Relaxed structures: amorphous SiO2/HfO2 with an oxide layer of 75% Nb and 25% Ce

Each slab has the added oxide between SiO2 below and HfO2 above. Learned potentials melted, quenched and relaxed it. DFT then relaxed only its middle, for up to 12 steps.

A slab (Ce2Hf24Nb6O115Si24), relaxed in r2SCAN:
171
Lattice="10.5 0 0 0 10.5 0 0 0 30" pbc="T T F"
O 8.124 0.929 5.361
O 7.974 6.078 5.505
O 0.269 1.223 5.633
O 9.106 3.44 5.562
O 7.489 8.835 5.578
O 5.513 0.102 5.675
Si 9.298 1.867 6
Si 7.098 10.354 6.023
O 2.879 0.58 6.174
O 4.642 2.486 6.266
Si 8.251 4.642 6.284
O 5.643 7.14 6.299
Si 7.268 7.373 6.259
O 1.047 9.253 6.438
O 6.774 4.021 6.484
O 4.247 4.987 6.521
Si 1.318 0.357 6.554
Si 4.408 0.924 6.558
O 2.831 7.26 6.617
Si 4.265 6.544 6.941
Si 5.257 3.793 6.953
Si 1.547 7.996 7.344
O 7.22 0.104 7.635
O 9.171 1.807 7.62
O 0.276 7.023 7.627
O 9.016 5.047 7.673
O 8.074 7.434 7.692
O 4.71 0.629 8.148
O 1.049 0.831 8.091
Si 9.333 6.546 8.247
O 5.75 8.758 8.451
O 5.366 3.629 8.565
O 4.401 6.579 8.563
Si 6.03 10.327 8.689
Si 10.263 1.562 8.772
O 2.059 8.61 8.752
O 2.837 3.448 9.125
O 0.196 3.03 9.313
Si 5.163 7.669 9.454
Si 4.32 3.383 9.787
O 9.404 6.634 9.866
O 9.76 0.639 10.001
Si 1.524 3.513 10.074
O 6.307 0.122 10.245
Si 2.594 8.807 10.241
O 6.345 7.057 10.337
O 4.167 8.497 10.409
O 4.262 1.931 10.573
O 1.409 5.029 10.578
O 2.362 10.373 10.573
O 4.55 4.532 10.908
O 1.951 7.648 11.144
Si 2.932 1.247 11.242
O 9.937 8.798 11.243
O 1.808 2.424 11.259
Si 9.523 7.224 11.388
Si 9.641 10.376 11.42
Si 1.646 6.168 11.706
Si 6.601 10.361 11.824
Si 6.539 7.305 11.929
O 8.166 0.026 12.001
O 8.119 7.064 12.193
O 0.132 6.412 12.279
O 6.176 8.863 12.293
Si 4.442 5.069 12.452
O 0 0.589 12.6
O 2.904 5.664 12.627
O 5.553 6.248 12.647
O 3.223 0.767 12.746
O 6.021 1.034 12.807
O 4.796 3.779 13.386
Si 10.158 1.271 14.042
O 9.833 2.856 14.094
Nb 5.825 2.335 14.164
O 2.09 8.874 14.228
O 7.339 3.448 14.316
Nb 2.822 0.027 14.43
O 1.149 1.204 14.771
O 9.094 0.516 14.99
O 4.28 1.617 15.018
O 4.378 9.476 14.99
O 4.385 6.485 15.08
Nb 8.885 3.887 15.493
O 9.595 5.611 15.533
Nb 3.302 7.718 15.561
O 6.645 1.419 15.914
O 1.69 6.697 16.019
O 2.662 0.19 16.478
Ce 4.923 0.29 16.768
O 7.607 4.03 16.812
Hf 8.363 0.29 16.887
Hf 1.185 1.5 16.852
O 10.173 3.056 16.858
Nb 0.074 6.567 16.951
O 2.809 2.933 17.109
O 9.721 8.14 17.202
O 6.774 9.507 17.155
O 3.711 8.251 17.311
O 10.305 0.226 17.435
O 8.073 1.652 18.371
O 9.899 5.554 18.393
O 4.834 1.994 18.552
Ce 6.592 3.363 18.636
O 1.361 7.372 18.655
O 1.309 2.076 18.833
O 4.588 4.616 18.84
Nb 3.129 3.314 18.855
O 1.61 4.572 18.925
O 4.799 9.997 18.934
Hf 10.268 3.533 19.007
O 8.477 9.787 19.026
Hf 6.63 8.77 19.076
O 1.551 9.872 19.131
Hf 10.313 8.81 19.156
O 7.715 7.164 19.252
Hf 3.192 8.576 19.255
O 8.37 4.023 19.515
O 5.087 7.534 19.509
Hf 4.87 0.87 20.447
Hf 8.348 0.863 20.385
O 3.154 2.043 20.434
Hf 8.527 5.851 20.415
Hf 1.332 6.059 20.382
Hf 1.355 0.841 20.497
O 6.605 1.981 20.54
O 10.014 2.013 20.452
Hf 4.698 5.869 20.502
O 10.125 7.297 20.536
O 2.975 7.199 20.692
O 6.616 9.907 20.845
O 10.307 4.7 20.907
O 6.554 5.081 20.875
O 3.212 10.013 20.95
O 10.172 10.039 20.9
O 3.079 4.692 20.954
O 1.381 0.669 22.569
O 4.881 0.676 22.566
O 8.381 0.676 22.568
O 1.385 5.919 22.573
O 4.882 5.928 22.571
O 8.381 5.929 22.573
O 1.383 3.393 22.764
O 4.882 3.401 22.767
O 8.385 3.402 22.761
O 1.382 8.643 22.754
O 4.883 8.65 22.768
O 8.381 8.65 22.766
Hf 3.131 9.763 23.047
Hf 10.133 9.765 23.049
Hf 3.132 4.515 23.056
Hf 6.633 4.519 23.052
Hf 10.136 4.517 23.055
Hf 6.631 9.767 23.053
Hf 1.381 1.926 24.154
Hf 4.881 1.928 24.152
Hf 8.382 1.932 24.15
Hf 1.382 7.18 24.152
Hf 4.881 7.178 24.157
Hf 8.381 7.182 24.157
O 3.131 0.633 24.52
O 6.629 0.638 24.523
O 10.131 0.636 24.521
O 3.135 5.886 24.527
O 6.63 5.888 24.525
O 10.132 5.888 24.526
O 3.13 3.075 24.584
O 6.634 3.079 24.576
O 10.132 3.078 24.581
O 3.127 8.328 24.579
O 6.632 8.33 24.585
O 10.136 8.33 24.577

A slab (Ce2Hf24Nb6O115Si24), relaxed in r2SCAN:
171
Lattice="10.5 0 0 0 10.5 0 0 0 30" pbc="T T F"
O 7.371 4.934 5.385
O 4.651 5.591 5.356
O 1.428 1.684 5.632
O 9.384 2.866 5.626
O 2.756 3.813 5.593
O 6.246 7.569 5.571
O 9.777 0.232 5.896
Si 6.162 5.963 5.874
O 4.251 1.66 6.058
Si 10.389 1.69 6.2
O 6.855 2.518 6.236
Si 8.045 3.649 6.213
Si 3.29 5.213 6.175
O 2.093 6.323 6.187
O 6.211 10.37 6.197
Si 2.782 2.344 6.28
O 8.3 8.687 6.345
O 0.492 8.458 6.535
Si 6.706 8.83 6.517
Si 5.757 1.38 6.672
Si 9.676 9.382 6.78
Si 1.117 7.121 7.226
O 6.214 5.723 7.479
O 8.59 4.231 7.653
O 3.717 4.89 7.705
O 10.267 6.33 7.712
O 10.495 1.789 7.832
O 2.528 2.356 7.899
O 6.161 8.542 8.014
O 5.701 1.542 8.284
O 9.468 9.701 8.351
O 0.676 4.146 8.517
Si 9.78 4.975 8.478
Si 5.046 5.304 8.511
O 2.06 7.514 8.497
Si 1.121 2.605 8.673
Si 5.294 8.267 9.346
O 5.318 4.008 9.407
Si 5.957 2.522 9.522
O 4.954 6.65 9.468
O 3.842 9.015 9.517
O 7.528 2.817 9.737
Si 2.388 8.318 9.843
Si 10.006 9.682 9.887
O 9.138 4.962 9.986
O 1.061 9.237 10.058
O 1.415 2.447 10.268
O 9.962 0.688 10.455
O 6.257 8.849 10.499
O 5.265 1.686 10.68
Si 8.238 3.854 10.784
O 8.922 8.819 10.787
O 2.605 7.389 11.149
Si 7.501 9.339 11.412
O 2.654 4.507 11.464
O 7.698 0.454 11.612
Si 9.142 1.216 11.743
O 9.077 2.83 11.717
Si 2.028 3.003 11.678
O 7.122 4.529 11.723
Si 4.735 1.611 12.182
O 3.166 1.954 12.16
Nb 3.285 6.063 12.368
O 4.923 0.099 12.732
O 4.94 5.273 12.839
O 1.011 3.076 12.939
O 6.975 8.848 12.876
O 5.564 2.701 13.036
Si 6.173 4.218 13.007
O 9.729 6.075 12.994
O 9.897 0.831 13.125
O 4.426 7.944 13.418
Si 5.501 9.272 13.414
O 2.285 6.011 13.812
Nb 0.328 1.931 14.411
O 6.935 4.362 14.402
Ce 0.001 5.716 14.574
O 5.446 9.335 15.036
O 1.894 1.276 15.096
Si 4.63 7.909 15.136
O 10.342 3.543 15.357
O 5.625 6.748 15.558
O 9.646 1.235 15.862
O 8.599 6.33 16.045
O 3.291 7.811 15.971
O 0.427 7.631 16.064
Ce 6.636 5.13 16.372
Hf 2.486 0.79 17.036
Nb 9.669 2.553 17.207
O 4.25 0.035 17.283
Nb 9.493 7.397 17.273
O 8.278 3.984 17.395
O 4.844 4.507 17.442
O 1.063 5.569 17.407
Hf 2.039 7.412 17.425
O 1.479 9.72 17.386
O 8.617 8.977 17.482
O 1.012 2.374 17.701
O 8.755 1.517 18.471
O 0.412 7.878 18.768
O 9.198 6.174 18.853
O 6.332 0.727 19.044
O 6.512 5.882 19.012
O 3.079 5.988 18.966
O 3.04 8.512 18.988
O 6.339 8.703 18.976
O 3.102 3.434 19.056
Hf 1.38 4.484 19.093
Hf 8.014 10.019 19.144
O 2.778 0.701 19.154
O 6.473 3.489 19.222
O 9.921 3.684 19.171
Hf 4.717 9.93 19.161
Nb 4.736 4.536 19.308
Nb 8.141 4.51 19.473
Hf 1.317 9.719 19.546
O 10.004 10.413 19.59
Hf 9.939 1.823 20.523
Hf 6.492 7.319 20.491
O 8.333 8.346 20.496
Hf 6.429 1.944 20.631
Hf 3.069 7.216 20.627
Hf 10.021 7.164 20.573
Hf 2.926 2.018 20.666
O 1.172 3.004 20.683
O 4.706 3.144 20.815
O 1.109 5.716 20.79
O 4.73 8.341 20.834
O 8.248 3.107 20.856
O 4.722 5.782 20.947
O 4.672 0.577 20.994
O 8.073 0.589 21.04
O 8.212 5.761 21.045
O 1.282 8.303 21.023
O 1.279 0.581 21.134
O 2.953 1.666 22.702
O 6.447 1.664 22.696
O 9.956 1.667 22.694
O 2.953 6.914 22.698
O 6.451 6.915 22.698
O 9.954 6.918 22.696
O 2.951 4.392 22.892
O 6.448 4.394 22.887
O 9.95 4.395 22.889
O 2.954 9.641 22.89
O 6.449 9.643 22.894
O 9.953 9.647 22.89
Hf 1.204 0.263 23.183
Hf 4.701 0.262 23.187
Hf 8.201 0.261 23.181
Hf 1.2 5.512 23.182
Hf 4.7 5.513 23.183
Hf 8.2 5.512 23.182
Hf 2.951 2.928 24.284
Hf 6.449 2.927 24.277
Hf 9.951 2.926 24.277
Hf 2.951 8.177 24.281
Hf 6.451 8.176 24.282
Hf 9.952 8.179 24.278
O 8.202 1.637 24.647
O 1.201 1.638 24.654
O 4.702 1.639 24.656
O 1.198 4.079 24.707
O 4.701 4.08 24.709
O 8.198 4.077 24.703
O 1.202 6.889 24.65
O 4.701 6.887 24.654
O 8.203 6.888 24.65
O 1.202 9.33 24.708
O 4.7 9.329 24.714
O 8.201 9.328 24.707

A slab (Ce2Hf24Nb6O115Si24), relaxed in r2SCAN:
171
Lattice="10.5 0 0 0 10.5 0 0 0 30" pbc="T T F"
O 0.847 8.879 5.259
O 0.932 1.259 5.474
O 0.265 6.257 5.586
O 2.784 7.264 5.601
Si 1.23 7.497 6.029
Si 0.783 10.255 6.11
O 1.045 3.868 6.179
O 8.918 4.305 6.248
O 5.348 8.243 6.211
O 4.71 5.647 6.339
Si 10.377 4.962 6.492
Si 4.135 7.156 6.458
Si 1.398 2.364 6.603
O 9.794 10.191 6.706
O 8.168 1.87 6.829
O 2.973 2.084 6.905
O 4.761 0.127 6.995
O 6.418 3.913 7.026
O 2.071 10.156 7.128
Si 7.937 3.423 7.203
O 7.31 9.97 7.211
Si 5.804 9.42 7.279
Si 8.584 0.428 7.453
Si 3.33 0.616 7.535
Si 5.347 4.935 7.654
O 1.03 7.616 7.658
O 0.608 2.029 7.984
O 3.703 7.353 8.017
O 10.328 5.417 8.055
O 4.253 4.157 8.564
O 5.888 6.121 8.677
O 8.192 3.64 8.776
Si 0.256 6.779 8.823
O 5.713 8.797 8.783
O 9.165 0.664 8.975
O 3.46 0.611 9.142
Si 4.938 7.411 9.073
O 1.99 3.777 9.279
Si 0.912 2.62 9.483
O 1.53 6.605 9.844
O 9.513 7.092 9.843
Si 3.448 3.955 9.924
O 10.218 3.355 10.219
Si 8.627 3.547 10.291
O 1.578 1.559 10.524
O 4.129 7.473 10.482
Si 8.695 0.681 10.562
Si 3.167 1.234 10.567
O 3.953 2.642 10.727
O 8.036 2.153 10.898
Si 2.763 6.643 10.873
O 8.258 4.942 11.006
O 3.366 5.131 11.017
O 7.651 10.032 10.964
Si 8.731 6.508 11.206
O 7.397 7.47 11.368
O 10.014 0.451 11.486
O 3.635 0.185 11.655
Si 7.23 8.947 12.102
O 2.144 7.118 12.278
O 9.664 6.45 12.555
O 5.769 9.48 12.634
O 10.425 2.793 12.693
Si 10.41 1.177 12.882
Si 4.335 10.129 12.986
O 8.163 8.793 13.399
O 1.363 0.821 13.588
Ce 0.431 4.534 13.649
O 3.408 8.978 13.597
O 2.685 3.364 13.826
O 9.256 0.757 13.916
O 4.13 0.847 14.103
Nb 2.151 7.694 14.142
O 5.493 4.423 14.194
O 7.61 5.925 14.182
O 7.923 3.206 14.444
O 2.408 5.796 14.471
Hf 8.919 7.385 14.516
O 0.417 8.081 14.502
Si 7.056 4.542 14.735
Nb 2.561 1.694 14.784
Nb 3.83 4.541 15.033
O 0.595 2.976 15.338
O 10.086 5.455 15.399
Nb 8.532 1.585 15.468
O 2.924 7.986 15.915
O 7.138 0.731 15.955
O 3.663 3.027 16.143
O 8.088 8.065 16.23
O 6.947 4.661 16.364
O 10.074 0.587 16.534
O 2.261 0.823 16.47
O 4.133 5.595 16.542
Hf 10.498 4.117 16.911
O 8.724 2.827 17.014
O 1.809 4.534 17.359
Ce 4.017 7.68 17.564
Nb 0.895 0.514 17.773
Si 7.685 8.021 17.785
Nb 7.429 3.99 18.05
O 6.236 7.232 18.054
Hf 3.529 4.007 18.215
O 9.095 4.875 18.294
O 1.892 9.227 18.335
O 0.432 2.294 18.453
O 5.559 4.48 18.483
O 8.989 7.374 18.528
O 7.409 9.434 18.65
O 9.994 9.993 18.818
O 4.161 2.229 18.865
O 7.125 2.256 18.949
O 4.584 9.289 19.001
O 3.611 5.975 19.248
O 0.577 6.154 19.284
Hf 0.293 8.175 19.284
Hf 8.404 0.685 19.407
O 1.805 0.735 20.017
O 2.249 3.889 19.995
O 7.37 4.749 20.003
Hf 5.658 5.855 20.143
Hf 5.471 2.198 20.25
Hf 9.007 5.922 20.189
Hf 3.014 9.683 20.28
Hf 6.208 9.038 20.384
Hf 0.842 2.479 20.473
O 7.166 7.264 20.512
O 1.968 7.927 20.542
Hf 2.051 5.841 20.566
O 6.943 0.438 20.667
O 9.713 1.177 20.777
O 4.491 0.505 20.929
O 4.892 4.09 20.929
O 10.153 4.228 20.895
O 4.702 7.692 20.923
O 9.811 7.683 20.944
O 3.151 2.411 22.498
O 8.398 2.409 22.494
O 3.146 5.903 22.5
O 8.396 5.903 22.502
O 3.15 9.402 22.501
O 8.398 9.4 22.5
O 0.424 2.406 22.695
O 5.675 2.404 22.69
O 0.421 5.905 22.703
O 5.673 5.903 22.697
O 0.424 9.402 22.698
O 5.674 9.403 22.695
Hf 4.562 0.654 22.984
Hf 9.812 0.654 22.982
Hf 4.558 4.154 22.983
Hf 9.809 4.154 22.987
Hf 4.559 7.652 22.984
Hf 9.809 7.654 22.99
Hf 1.896 2.405 24.082
Hf 7.146 2.405 24.079
Hf 1.895 5.903 24.087
Hf 7.144 5.902 24.085
Hf 1.895 9.402 24.085
Hf 7.144 9.402 24.083
O 8.438 0.656 24.449
O 0.749 0.655 24.508
O 3.189 0.656 24.454
O 5.999 0.656 24.508
O 0.746 4.152 24.514
O 3.187 4.154 24.456
O 5.996 4.153 24.508
O 8.438 4.153 24.459
O 0.746 7.656 24.518
O 3.186 7.653 24.455
O 5.996 7.654 24.511
O 8.436 7.654 24.46
